Relaxed structures: Zn4P2S

In Zn4P2S, every P atom was replaced by Sb or Bi. Each began in the structure of Zn4P2S, and the atoms and the lattice relaxed within its symmetry.

Zn4Sb2S (P4/mmm), unstable to distortion according to a learned potential, relaxed in PBE (GPAW):
{"group": "P4/mmm", "cell": {"a": 5.495, "c": 5.392}, "sites": [["S", "1c", 0.5, 0.5, 0], ["Sb", "2e", 0, 0.5, 0.5], ["Zn", "1b", 0, 0, 0.5], ["Zn", "1d", 0.5, 0.5, 0.5], ["Zn", "2f", 0, 0.5, 0]]}

Zn4Bi2S (P4/mmm), unstable to distortion according to a learned potential, relaxed in PBE (GPAW):
{"group": "P4/mmm", "cell": {"a": 5.651, "c": 5.552}, "sites": [["Bi", "2e", 0, 0.5, 0.5], ["S", "1c", 0.5, 0.5, 0], ["Zn", "1b", 0, 0, 0.5], ["Zn", "1d", 0.5, 0.5, 0.5], ["Zn", "2f", 0, 0.5, 0]]}
